Relaxed structures: C2/m Ga2O3(100) on Fm-3m SrS(100)

2 cells of Ga2O3(100) on 2 of SrS(100), with [010] along [001]; the film is strained by +3.8% and −0.9% in the plane and −1.5% along its normal. The learned potential PET-MAD placed the film on the substrate, for up to three pairs of terminations. DFT then relaxed up to 6 Å on each side of the interface, with the rest of the substrate held and the rest of the film rigid, and the same atoms of each slab alone.

The strained slab of C2/m Ga2O3(100) alone (32 Ga and 48 O atoms), relaxed in r2SCAN+rVV10:
80
Lattice="4.2603 4.2603 0 -4.2603 4.2603 0 0 0 34.56" pbc="T T F"
O 0.322 2.055 6.535
O 2.452 4.185 6.534
O -2.12 4.497 6.555
O 0.01 6.627 6.554
Ga -4.096 4.343 6.802
Ga -1.966 6.473 6.802
Ga -0.896 3.272 7.332
Ga 1.235 5.402 7.332
O -1.952 2.199 8.402
O 0.178 4.329 8.402
O -4.114 4.362 8.685
O -1.984 6.492 8.685
Ga -3.022 5.401 9.711
Ga -0.892 7.531 9.711
Ga -2.033 2.28 10.341
Ga 0.097 4.41 10.341
O 0.044 2.331 10.534
O -1.837 4.215 10.472
O 2.174 4.461 10.534
O 0.293 6.346 10.472
O -1.894 2.151 12.33
O 0.236 4.282 12.33
O 0.012 0.213 12.418
O 2.143 2.343 12.418
Ga 0.195 2.157 12.495
Ga 2.325 4.287 12.495
Ga -3.064 3.308 13.247
Ga -0.934 5.439 13.247
O -1.962 4.337 14.298
O 0.168 6.467 14.298
O 0.1 2.266 14.41
O 2.23 4.397 14.41
Ga -0.931 1.167 15.461
Ga 1.2 3.297 15.461
Ga -2.06 4.446 16.212
Ga 0.07 6.576 16.212
O -4.006 4.261 16.289
O -1.876 6.392 16.289
O -2.099 2.325 16.378
O 0.031 4.455 16.378
O -1.898 4.286 18.18
O 0.232 6.416 18.18
Ga -1.939 2.162 18.346
O 0.008 2.348 18.269
Ga 0.191 4.292 18.346
O 2.138 4.478 18.269
Ga -3.069 5.443 19.098
Ga -0.938 7.573 19.098
O -4.097 4.342 20.148
O -1.966 6.472 20.148
O -2.035 2.271 20.26
O 0.095 4.401 20.26
Ga -0.935 3.301 21.311
Ga 1.195 5.431 21.311
Ga 0.066 0.19 22.063
O 0.25 2.136 22.14
Ga 2.196 2.321 22.063
O 2.38 4.266 22.14
O -2.103 4.46 22.228
O 0.027 6.59 22.228
O -4.045 4.283 24.023
O -1.915 6.413 24.023
O -2.162 2.395 24.087
O -0.031 4.525 24.087
Ga -1.965 4.329 24.226
Ga 0.165 6.459 24.226
Ga -0.977 1.212 24.852
Ga 1.154 3.342 24.852
O 0.118 2.248 25.877
O 2.248 4.378 25.877
O -2.05 4.417 26.166
O 0.08 6.547 26.166
Ga -3.107 3.344 27.237
Ga -0.977 5.474 27.237
Ga 0.095 2.27 27.764
Ga 2.225 4.4 27.764
O -0.063 0.301 28.043
O -1.882 2.118 28.018
O 2.068 2.431 28.043
O 0.248 4.248 28.018
